Relaxed structures: P4/mbm Mo3B2(100) on Fd-3m Si(100)

4 cells of Mo3B2(100) on 5 of Si(100), with [012] along [01-3]; the film is strained by +1.0% and −3.4% in the plane and +0.9% along its normal. The learned potential PET-MAD placed the film on the substrate, for up to three pairs of terminations. DFT then relaxed up to 6 Å on each side of the interface, with the rest of the substrate held and the rest of the film rigid, and the same atoms of each slab alone.

The interface (32 B, 10 H, 48 Mo and 85 Si atoms), relaxed in r2SCAN+rVV10:
175
Lattice="3.8403 7.6806 0 -7.6806 3.8403 0 0 0 50.4" pbc="T T F"
H -1.918 1.659 7.568
H -5.758 5.5 7.568
H -1.918 5.5 7.568
H 1.923 5.5 7.568
H -1.918 9.34 7.568
H -5.766 3.691 8.718
H -1.926 3.691 8.718
H -5.766 7.531 8.718
H -1.926 7.531 8.718
H 1.915 7.531 8.718
Si -1.92 2.223 8.941
Si -5.761 6.063 8.941
Si -1.92 6.063 8.941
Si 1.92 6.063 8.941
Si -1.92 9.904 8.941
Si -0.001 1.895 10.233
Si -3.842 5.736 10.233
Si -0.001 5.736 10.233
Si -3.842 9.576 10.233
Si -0.001 9.576 10.233
Si -3.84 3.818 11.589
Si 0 3.818 11.589
Si -3.84 7.658 11.589
Si 0 7.658 11.589
Si -3.84 11.498 11.589
Si -5.761 3.842 12.945
Si -1.921 3.842 12.945
Si 1.92 3.842 12.945
Si -1.921 7.683 12.945
Si 1.92 7.683 12.945
Si -1.92 1.92 14.3
Si -5.76 5.76 14.3
Si -1.92 5.76 14.3
Si 1.92 5.76 14.3
Si -1.92 9.601 14.3
Si -3.84 1.92 15.657
Si 0 1.92 15.657
Si -3.84 5.76 15.657
Si 0 5.76 15.657
Si -3.84 9.601 15.657
Si 0 0 17.015
Si -3.84 3.84 17.015
Si 0 3.84 17.015
Si -3.84 7.681 17.015
Si 0 7.681 17.015
Si -5.76 3.84 18.373
Si -1.92 3.84 18.373
Si 1.92 3.84 18.373
Si -1.92 7.681 18.373
Si 1.92 7.681 18.373
Si -1.92 1.92 19.731
Si -5.76 5.76 19.731
Si -1.92 5.76 19.731
Si 1.92 5.76 19.731
Si -1.92 9.601 19.731
Si -3.84 1.92 21.088
Si 0 1.92 21.088
Si -3.84 5.76 21.088
Si 0 5.76 21.088
Si -3.84 9.601 21.088
Si 0 0 22.446
Si -3.84 3.84 22.446
Si 0 3.84 22.446
Si -3.84 7.681 22.446
Si 0 7.681 22.446
Si -5.76 3.84 23.804
Si -1.92 3.84 23.804
Si 1.92 3.84 23.804
Si -1.92 7.681 23.804
Si 1.92 7.681 23.804
Si -1.92 1.92 25.162
Si -5.76 5.76 25.162
Si -1.92 5.76 25.162
Si 1.92 5.76 25.162
Si -1.92 9.601 25.162
Si 0.011 1.941 26.539
Si -3.845 5.77 26.515
Si 0.013 5.781 26.541
Si 0.012 9.528 26.528
Si -3.848 9.586 26.479
Si -3.905 3.803 27.805
Si 3.821 7.652 27.828
Si 0.177 3.868 27.919
Si -3.84 7.699 27.864
Si 0.09 7.652 27.99
Si -1.92 3.874 29.003
Si -5.809 3.854 29.205
Si -1.942 7.861 29.234
Si 2.06 7.32 29.396
Si -5.584 7.833 29.458
Si -1.186 2.034 30.224
Si -2.102 5.757 30.333
Si -6.525 5.716 30.458
Si -2.555 9.783 30.632
Si 0.136 6.145 31.119
Mo 2.573 5.494 31.438
Mo -3.022 3.44 31.514
Mo -4.265 6.456 31.509
Mo 1.525 8.181 31.693
B -5.225 2.706 32.331
B -6.21 5.591 32.433
B 0.487 4.625 32.462
B -0.53 7.557 32.499
Mo -0.725 2.675 32.742
Mo -3.652 11.285 32.731
Mo -1.703 5.523 32.792
Mo -2.722 8.384 32.778
Mo -4.53 4.589 33.559
Mo -5.505 7.485 33.612
Mo 1.185 6.471 33.721
Mo 0.232 9.373 33.663
B -1.471 0.81 33.942
B -2.436 3.668 33.957
B -3.405 6.546 33.978
B -4.363 9.451 33.966
Mo 0.76 1.547 34.64
Mo -2.136 10.196 34.606
Mo -0.22 4.399 34.713
Mo -1.171 7.309 34.716
B -4.692 6.13 35.337
B -3.753 3.263 35.356
B 2.037 5.157 35.389
B 1.062 8.047 35.397
Mo -1.62 2.356 35.73
Mo -2.593 5.224 35.727
Mo 3.196 7.162 35.724
Mo -3.535 8.113 35.727
Mo 1.276 3.303 36.66
Mo -5.475 4.269 36.662
Mo 0.299 6.193 36.685
Mo -0.667 9.08 36.679
B 0.106 1.326 37.022
B -0.857 4.199 37.029
B -1.821 7.086 37.039
B -2.776 9.972 37.018
Mo -3.087 3.463 37.714
Mo 2.673 5.384 37.714
Mo -4.047 6.344 37.714
Mo 1.713 8.264 37.714
B -5.308 2.722 38.401
B 0.452 4.642 38.401
B -6.268 5.602 38.401
B -0.508 7.522 38.401
Mo -0.737 2.645 38.736
Mo -1.697 5.525 38.736
Mo -2.657 8.406 38.736
Mo -3.617 11.286 38.736
Mo -4.513 4.587 39.666
Mo 1.247 6.507 39.666
Mo -5.473 7.467 39.666
Mo 0.287 9.388 39.666
B -1.441 0.809 40.132
B -2.401 3.69 40.132
B -3.361 6.57 40.132
B -4.321 9.45 40.132
Mo -0.18 4.429 40.696
Mo -6.901 5.389 40.696
Mo -1.14 7.309 40.696
Mo -2.101 10.19 40.696
B -3.726 3.246 41.442
B 2.035 5.166 41.442
B -4.686 6.126 41.442
B 1.075 8.046 41.442
Mo -1.609 2.356 41.872
Mo -2.569 5.236 41.872
Mo 3.191 7.156 41.872
Mo -3.529 8.117 41.872
Mo 1.22 3.296 42.567
Mo -5.501 4.256 42.567
Mo 0.26 6.176 42.567
Mo -0.701 9.057 42.567
B 0.182 1.351 42.866
B -0.778 4.231 42.866
B -1.738 7.111 42.866
B -2.698 9.991 42.866

The strained slab of P4/mbm Mo3B2(100) alone (32 B and 48 Mo atoms), relaxed in r2SCAN+rVV10:
80
Lattice="3.8403 7.6806 0 -7.6806 3.8403 0 0 0 25.6" pbc="T T F"
Mo -3.155 3.401 7.201
Mo 2.606 5.321 7.201
Mo -4.114 6.281 7.201
Mo 1.646 8.201 7.201
B -5.224 2.711 7.934
B 0.536 4.631 7.934
B -6.184 5.591 7.934
B -0.424 7.511 7.934
Mo -0.673 2.627 8.242
Mo -1.633 5.508 8.242
Mo -2.593 8.388 8.242
Mo -3.554 11.268 8.242
Mo -4.489 4.556 9.108
Mo 1.271 6.476 9.108
Mo -5.449 7.436 9.108
Mo 0.311 9.356 9.108
B -1.4 0.785 9.448
B -2.36 3.665 9.448
B -3.32 6.546 9.448
B -4.28 9.426 9.448
Mo -0.162 4.398 10.162
Mo -6.882 5.358 10.162
Mo -1.122 7.278 10.162
Mo -2.082 10.159 10.162
B -3.697 3.22 10.873
B 2.063 5.14 10.873
B -4.657 6.1 10.873
B 1.103 8.02 10.873
Mo -1.569 2.329 11.219
Mo -2.529 5.209 11.219
Mo 3.231 7.129 11.219
Mo -3.489 8.089 11.219
Mo 1.309 3.288 12.175
Mo -5.411 4.248 12.175
Mo 0.349 6.168 12.175
Mo -0.611 9.049 12.175
B 0.148 1.301 12.516
B -0.812 4.181 12.516
B -1.772 7.061 12.516
B -2.732 9.942 12.516
Mo -3.039 3.44 13.208
Mo -3.999 6.32 13.208
Mo 1.761 8.24 13.208
Mo -4.959 9.2 13.208
B -5.26 2.698 13.895
B 0.5 4.618 13.895
B -6.22 5.578 13.895
B -0.46 7.498 13.895
Mo -0.689 2.622 14.23
Mo -1.649 5.502 14.23
Mo -2.609 8.382 14.23
Mo -3.569 11.262 14.23
Mo -4.465 4.564 15.16
Mo 1.295 6.484 15.16
Mo -5.425 7.444 15.16
Mo 0.335 9.364 15.16
B -1.393 0.786 15.626
B -2.353 3.666 15.626
B -3.313 6.546 15.626
B -4.273 9.427 15.626
Mo -0.132 4.405 16.19
Mo -6.853 5.366 16.19
Mo -1.092 7.286 16.19
Mo -2.052 10.166 16.19
B -3.678 3.222 16.936
B 2.083 5.143 16.936
B -4.638 6.103 16.936
B 1.123 8.023 16.936
Mo -1.561 2.333 17.366
Mo -2.521 5.213 17.366
Mo 3.239 7.133 17.366
Mo -3.481 8.093 17.366
Mo 1.268 3.273 18.061
Mo -5.453 4.233 18.061
Mo 0.308 6.153 18.061
Mo -0.652 9.033 18.061
B 0.23 1.327 18.36
B -0.73 4.207 18.36
B -1.69 7.087 18.36
B -2.65 9.968 18.36

The interface (32 B, 10 H, 48 Mo and 85 Si atoms), relaxed in r2SCAN+rVV10:
175
Lattice="3.8403 7.6806 0 -7.6806 3.8403 0 0 0 48" pbc="T T F"
H -1.918 1.659 6.519
H -5.758 5.5 6.519
H -1.918 5.5 6.519
H 1.923 5.5 6.519
H -1.918 9.34 6.519
H -5.766 3.691 7.669
H -1.926 3.691 7.669
H -5.766 7.531 7.669
H -1.926 7.531 7.669
H 1.915 7.531 7.669
Si -1.92 2.223 7.893
Si -5.761 6.063 7.893
Si -1.92 6.063 7.893
Si 1.92 6.063 7.893
Si -1.92 9.904 7.893
Si -0.001 1.895 9.184
Si -3.842 5.736 9.184
Si -0.001 5.736 9.184
Si -3.842 9.576 9.184
Si -0.001 9.576 9.184
Si -3.84 3.818 10.541
Si 0 3.818 10.541
Si -3.84 7.658 10.541
Si 0 7.658 10.541
Si -3.84 11.498 10.541
Si -5.761 3.842 11.897
Si -1.921 3.842 11.897
Si 1.92 3.842 11.897
Si -1.921 7.683 11.897
Si 1.92 7.683 11.897
Si -1.92 1.92 13.251
Si -5.76 5.76 13.251
Si -1.92 5.76 13.251
Si 1.92 5.76 13.251
Si -1.92 9.601 13.251
Si -3.84 1.92 14.609
Si 0 1.92 14.609
Si -3.84 5.76 14.609
Si 0 5.76 14.609
Si -3.84 9.601 14.609
Si 0 0 15.967
Si -3.84 3.84 15.967
Si 0 3.84 15.967
Si -3.84 7.681 15.967
Si 0 7.681 15.967
Si -5.76 3.84 17.325
Si -1.92 3.84 17.325
Si 1.92 3.84 17.325
Si -1.92 7.681 17.325
Si 1.92 7.681 17.325
Si -1.92 1.92 18.682
Si -5.76 5.76 18.682
Si -1.92 5.76 18.682
Si 1.92 5.76 18.682
Si -1.92 9.601 18.682
Si -3.84 1.92 20.04
Si 0 1.92 20.04
Si -3.84 5.76 20.04
Si 0 5.76 20.04
Si -3.84 9.601 20.04
Si 0 0 21.398
Si -3.84 3.84 21.398
Si 0 3.84 21.398
Si -3.84 7.681 21.398
Si 0 7.681 21.398
Si -5.76 3.84 22.756
Si -1.92 3.84 22.756
Si 1.92 3.84 22.756
Si -1.92 7.681 22.756
Si 1.92 7.681 22.756
Si -1.92 1.92 24.113
Si -5.76 5.76 24.113
Si -1.92 5.76 24.113
Si 1.92 5.76 24.113
Si -1.92 9.601 24.113
Si 0.015 1.853 25.408
Si -3.87 1.951 25.521
Si -0.004 5.726 25.477
Si -3.841 5.802 25.454
Si -3.834 9.612 25.5
Si 0.055 3.721 26.74
Si -3.892 7.687 26.842
Si -7.65 3.871 26.861
Si -3.875 3.948 26.863
Si -0.152 7.657 26.855
Si -1.847 3.794 28.061
Si 1.873 7.651 28.074
Si -5.794 7.473 28.229
Si -5.788 4.072 28.344
Si -2.11 7.661 28.39
Si -0.827 5.603 29.122
Si -2.783 1.86 29.23
Si -1.304 9.73 29.249
Si 1.637 5.7 29.347
Si -4.897 5.836 29.815
Mo -0.678 0.696 30.596
Mo -1.564 3.609 30.659
Mo -2.586 6.499 30.67
Mo -3.535 9.284 30.656
B -3.608 4.524 31.006
Mo -5.782 3.824 31.127
B 2.181 6.407 31.128
B -4.59 7.411 31.113
B -2.602 1.647 31.183
Mo 0.916 2.791 31.427
Mo 0.011 5.707 31.487
Mo -0.939 8.617 31.503
B -4.164 10.72 32.23
B -1.291 2.067 32.286
B -2.304 4.955 32.289
B -3.254 7.839 32.303
Mo -3.518 2.976 32.7
Mo 2.26 4.842 32.747
Mo 1.326 7.745 32.726
Mo -4.45 5.815 32.754
Mo 0.441 1.045 33.462
Mo -0.543 3.936 33.507
Mo -1.508 6.806 33.491
Mo -2.46 9.709 33.466
B -6.143 6.856 33.946
B -0.376 8.784 33.928
B -5.184 3.984 33.957
B 0.581 5.904 33.95
Mo -1.955 1.847 34.615
Mo -2.908 4.734 34.624
Mo 2.842 6.652 34.617
Mo -3.871 7.621 34.629
B -1.666 8.364 35.245
B 0.263 2.584 35.25
B -6.465 3.556 35.252
B -0.694 5.475 35.263
Mo -4.323 2.675 35.673
Mo 1.442 4.581 35.698
Mo -5.286 5.538 35.69
Mo 0.484 7.472 35.696
Mo -0.491 0.741 36.588
Mo -1.451 3.621 36.588
Mo -2.411 6.501 36.588
Mo -3.372 9.382 36.588
B -2.614 1.633 36.968
B -3.574 4.513 36.968
B 2.186 6.434 36.968
B -4.535 7.394 36.968
Mo 0.92 2.812 37.601
Mo -5.801 3.772 37.601
Mo -0.04 5.692 37.601
Mo -1 8.572 37.601
B -1.323 2.064 38.313
B -2.283 4.945 38.313
B -3.243 7.825 38.313
B -4.203 10.705 38.313
Mo -3.404 2.971 38.729
Mo 2.357 4.891 38.729
Mo -4.364 5.851 38.729
Mo 1.397 7.771 38.729
Mo 0.364 1.027 39.553
Mo -0.596 3.907 39.553
Mo -1.556 6.787 39.553
Mo -2.516 9.668 39.553
B -5.147 3.989 39.905
B 0.613 5.909 39.905
B -6.107 6.869 39.905
B -0.347 8.789 39.905
Mo -1.953 1.852 40.747
Mo -2.913 4.732 40.747
Mo 2.847 6.652 40.747
Mo -3.873 7.612 40.747
B 0.329 2.615 41.155
B -6.392 3.575 41.155
B -0.631 5.496 41.155
B -1.591 8.376 41.155
Mo -4.429 2.628 41.506
Mo 1.331 4.549 41.506
Mo -5.389 5.509 41.506
Mo 0.371 7.429 41.506

The strained slab of P4/mbm Mo3B2(100) alone (32 B and 48 Mo atoms), relaxed in r2SCAN+rVV10:
80
Lattice="3.8403 7.6806 0 -7.6806 3.8403 0 0 0 24" pbc="T T F"
Mo -0.562 0.727 6.637
Mo -1.522 3.607 6.637
Mo -2.482 6.487 6.637
Mo -3.442 9.367 6.637
B -2.573 1.656 6.957
B -3.533 4.537 6.957
B 2.227 6.457 6.957
B -4.493 7.417 6.957
Mo 0.946 2.829 7.348
Mo -5.774 3.789 7.348
Mo -0.014 5.71 7.348
Mo -0.974 8.59 7.348
B -1.324 2.073 8.211
B -2.284 4.953 8.211
B -3.244 7.833 8.211
B -4.204 10.713 8.211
Mo -3.535 2.936 8.586
Mo 2.225 4.856 8.586
Mo -4.495 5.816 8.586
Mo 1.265 7.736 8.586
Mo 0.417 1.053 9.386
Mo -0.543 3.933 9.386
Mo -1.503 6.813 9.386
Mo -2.463 9.694 9.386
B -5.177 3.989 9.827
B 0.584 5.909 9.827
B -6.137 6.869 9.827
B -0.377 8.789 9.827
Mo -1.965 1.859 10.502
Mo -2.925 4.739 10.502
Mo 2.835 6.66 10.502
Mo -3.885 7.62 10.502
B 0.25 2.598 11.145
B -6.471 3.558 11.145
B -0.71 5.478 11.145
B -1.67 8.358 11.145
Mo -4.331 2.671 11.564
Mo 1.429 4.591 11.564
Mo -5.291 5.551 11.564
Mo 0.469 7.471 11.564
Mo -0.501 0.747 12.467
Mo -1.461 3.627 12.467
Mo -2.421 6.507 12.467
Mo -3.381 9.388 12.467
B -2.624 1.639 12.847
B -3.584 4.519 12.847
B 2.177 6.44 12.847
B -4.544 7.4 12.847
Mo 0.911 2.818 13.48
Mo -5.81 3.778 13.48
Mo -0.05 5.698 13.48
Mo -1.01 8.579 13.48
B -1.332 2.071 14.192
B -2.292 4.951 14.192
B -3.252 7.831 14.192
B -4.212 10.711 14.192
Mo -3.413 2.977 14.608
Mo 2.348 4.897 14.608
Mo -4.373 5.857 14.608
Mo 1.387 7.777 14.608
Mo 0.355 1.033 15.433
Mo -0.605 3.913 15.433
Mo -1.565 6.793 15.433
Mo -2.525 9.674 15.433
B -5.156 3.995 15.784
B 0.604 5.915 15.784
B -6.117 6.875 15.784
B -0.356 8.795 15.784
Mo -1.962 1.858 16.626
Mo -2.922 4.738 16.626
Mo 2.838 6.658 16.626
Mo -3.882 7.618 16.626
B 0.32 2.622 17.035
B -6.401 3.582 17.035
B -0.64 5.502 17.035
B -1.601 8.382 17.035
Mo -4.439 2.635 17.386
Mo 1.322 4.555 17.386
Mo -5.399 5.515 17.386
Mo 0.362 7.435 17.386

The interface (32 B, 10 H, 48 Mo and 85 Si atoms), relaxed in r2SCAN+rVV10:
175
Lattice="3.8403 7.6806 0 -7.6806 3.8403 0 0 0 50.4" pbc="T T F"
H -1.918 1.659 7.462
H -5.758 5.5 7.462
H -1.918 5.5 7.462
H 1.923 5.5 7.462
H -1.918 9.34 7.462
H -5.766 3.691 8.612
H -1.926 3.691 8.612
H -5.766 7.531 8.612
H -1.926 7.531 8.612
H 1.915 7.531 8.612
Si -1.92 2.223 8.836
Si -5.761 6.063 8.836
Si -1.92 6.063 8.836
Si 1.92 6.063 8.836
Si -1.92 9.904 8.836
Si -0.001 1.895 10.127
Si -3.842 5.736 10.127
Si -0.001 5.736 10.127
Si -3.842 9.576 10.127
Si -0.001 9.576 10.127
Si -3.84 3.818 11.484
Si 0 3.818 11.484
Si -3.84 7.658 11.484
Si 0 7.658 11.484
Si -3.84 11.498 11.484
Si -5.761 3.842 12.84
Si -1.921 3.842 12.84
Si 1.92 3.842 12.84
Si -1.921 7.683 12.84
Si 1.92 7.683 12.84
Si -1.92 1.92 14.194
Si -5.76 5.76 14.194
Si -1.92 5.76 14.194
Si 1.92 5.76 14.194
Si -1.92 9.601 14.194
Si -3.84 1.92 15.552
Si 0 1.92 15.552
Si -3.84 5.76 15.552
Si 0 5.76 15.552
Si -3.84 9.601 15.552
Si 0 0 16.91
Si -3.84 3.84 16.91
Si 0 3.84 16.91
Si -3.84 7.681 16.91
Si 0 7.681 16.91
Si -5.76 3.84 18.268
Si -1.92 3.84 18.268
Si 1.92 3.84 18.268
Si -1.92 7.681 18.268
Si 1.92 7.681 18.268
Si -1.92 1.92 19.625
Si -5.76 5.76 19.625
Si -1.92 5.76 19.625
Si 1.92 5.76 19.625
Si -1.92 9.601 19.625
Si -3.84 1.92 20.983
Si 0 1.92 20.983
Si -3.84 5.76 20.983
Si 0 5.76 20.983
Si -3.84 9.601 20.983
Si 0 0 22.341
Si -3.84 3.84 22.341
Si 0 3.84 22.341
Si -3.84 7.681 22.341
Si 0 7.681 22.341
Si -5.76 3.84 23.699
Si -1.92 3.84 23.699
Si 1.92 3.84 23.699
Si -1.92 7.681 23.699
Si 1.92 7.681 23.699
Si -1.92 1.92 25.056
Si -5.76 5.76 25.056
Si -1.92 5.76 25.056
Si 1.92 5.76 25.056
Si -1.92 9.601 25.056
Si -3.832 1.916 26.404
Si 0.009 2.004 26.394
Si -3.846 5.726 26.413
Si 0.006 5.696 26.422
Si -3.863 9.632 26.432
Si -0.021 0.113 27.723
Si 0.024 7.637 27.695
Si -3.958 7.664 27.745
Si -3.753 3.808 27.803
Si -0.026 3.829 27.899
Si -1.958 7.62 28.925
Si -5.728 3.758 29.015
Si 1.892 7.886 29.075
Si -1.928 3.707 29.327
Si 1.875 3.796 29.305
Si 2.599 5.912 30.122
Si -2.245 9.471 30.23
Si -5.491 5.517 30.523
Si -2.255 5.902 30.459
Si -2.506 1.631 30.955
B -3.797 5.203 31.648
B -6.654 4.202 31.81
B -0.778 6.022 31.825
B 1.994 7.055 31.775
Mo -4.644 2.975 31.984
Mo -1.76 3.887 31.963
Mo 1.194 4.905 32.083
Mo -3.673 9.778 32.174
Mo -0.833 1.14 32.919
Mo -2.718 6.868 32.912
Mo 0.141 7.855 32.911
Mo -5.622 5.903 32.96
B -2.816 2.282 33.319
B 0.091 3.225 33.258
B -4.693 8.019 33.288
B -1.82 8.974 33.298
Mo -3.514 4.506 33.916
Mo -6.403 3.545 34.015
Mo -0.635 5.441 33.976
Mo 2.189 6.417 33.995
B -4.262 6.73 34.636
B -1.399 7.695 34.629
B 1.47 8.658 34.633
B 0.502 1.935 34.654
Mo -1.469 3.105 35.029
Mo 1.421 4.025 35.036
Mo -3.386 8.842 35.045
Mo -0.512 9.845 35.031
Mo -2.433 5.967 35.934
Mo -5.296 5.008 35.968
Mo 0.441 6.951 35.953
Mo 3.331 7.898 35.962
B -3.318 3.863 36.314
B -0.442 4.818 36.322
B 2.433 5.773 36.326
B -2.361 10.574 36.326
Mo -2.579 1.617 37.012
Mo 0.301 2.578 37.012
Mo -4.499 7.378 37.012
Mo -1.619 8.338 37.012
B -6.635 4.194 37.7
B -3.755 5.154 37.7
B -0.875 6.114 37.7
B 2.005 7.074 37.7
Mo -4.648 3.031 38.038
Mo -1.768 3.991 38.038
Mo 1.112 4.951 38.038
Mo -3.688 9.751 38.038
Mo -0.807 1.112 38.992
Mo -5.608 5.912 38.992
Mo -2.728 6.872 38.992
Mo 0.153 7.832 38.992
B -2.793 2.272 39.317
B 0.087 3.232 39.317
B -4.714 8.032 39.317
B -1.833 8.992 39.317
Mo -6.414 3.526 40.032
Mo -3.534 4.486 40.032
Mo -0.654 5.446 40.032
Mo 2.227 6.406 40.032
B 0.55 1.844 40.778
B -4.25 6.644 40.778
B -1.37 7.604 40.778
B 1.51 8.564 40.778
Mo -1.446 3.034 41.086
Mo 1.434 3.994 41.086
Mo -3.366 8.794 41.086
Mo -0.486 9.754 41.086
Mo -5.288 4.95 41.984
Mo -2.408 5.91 41.984
Mo 0.472 6.87 41.984
Mo 3.352 7.83 41.984
B -3.291 3.772 42.281
B -0.411 4.732 42.281
B 2.469 5.692 42.281
B -2.331 10.492 42.281
Mo -2.612 1.706 42.974
Mo 0.268 2.666 42.974
Mo -4.532 7.466 42.974
Mo -1.652 8.426 42.974

The strained slab of P4/mbm Mo3B2(100) alone (32 B and 48 Mo atoms), relaxed in r2SCAN+rVV10:
80
Lattice="3.8403 7.6806 0 -7.6806 3.8403 0 0 0 25.6" pbc="T T F"
B -6.622 4.151 7.192
B -3.742 5.111 7.192
B -0.862 6.071 7.192
B 2.018 7.031 7.192
Mo -4.683 3.132 7.531
Mo -1.802 4.092 7.531
Mo 1.078 5.052 7.531
Mo -3.723 9.853 7.531
Mo -0.811 1.117 8.269
Mo -5.611 5.918 8.269
Mo -2.731 6.878 8.269
Mo 0.149 7.838 8.269
B -2.794 2.266 8.603
B 0.086 3.227 8.603
B -4.714 8.027 8.603
B -1.834 8.987 8.603
Mo -6.417 3.534 9.393
Mo -3.537 4.495 9.393
Mo -0.656 5.455 9.393
Mo 2.224 6.415 9.393
B 0.511 1.95 9.976
B -4.289 6.751 9.976
B -1.409 7.711 9.976
B 1.472 8.671 9.976
Mo -1.466 3.084 10.418
Mo 1.414 4.044 10.418
Mo -3.387 8.844 10.418
Mo -0.506 9.804 10.418
Mo -5.318 5.039 11.344
Mo -2.438 5.999 11.344
Mo 0.442 6.959 11.344
Mo 3.322 7.919 11.344
B -3.324 3.857 11.708
B -0.444 4.817 11.708
B 2.436 5.777 11.708
B -2.364 10.578 11.708
Mo -2.584 1.633 12.397
Mo 0.296 2.593 12.397
Mo -4.504 7.394 12.397
Mo -1.624 8.354 12.397
B -6.641 4.209 13.085
B -3.76 5.17 13.085
B -0.88 6.13 13.085
B 2 7.09 13.085
Mo -4.654 3.046 13.422
Mo -1.773 4.006 13.422
Mo 1.107 4.966 13.422
Mo -3.693 9.767 13.422
Mo -0.813 1.127 14.377
Mo -5.613 5.928 14.377
Mo -2.733 6.888 14.377
Mo 0.148 7.848 14.377
B -2.799 2.288 14.701
B 0.082 3.248 14.701
B -4.719 8.048 14.701
B -1.838 9.008 14.701
Mo -6.419 3.542 15.416
Mo -3.539 4.502 15.416
Mo -0.659 5.462 15.416
Mo 2.222 6.422 15.416
B 0.545 1.859 16.163
B -4.255 6.66 16.163
B -1.375 7.62 16.163
B 1.505 8.58 16.163
Mo -1.451 3.05 16.471
Mo 1.429 4.01 16.471
Mo -3.371 8.81 16.471
Mo -0.491 9.77 16.471
Mo -5.294 4.965 17.369
Mo -2.413 5.926 17.369
Mo 0.467 6.886 17.369
Mo 3.347 7.846 17.369
B -3.296 3.788 17.665
B -0.416 4.747 17.665
B 2.464 5.708 17.665
B -2.336 10.508 17.665
Mo -2.617 1.721 18.358
Mo 0.263 2.681 18.358
Mo -4.537 7.482 18.358
Mo -1.657 8.442 18.358
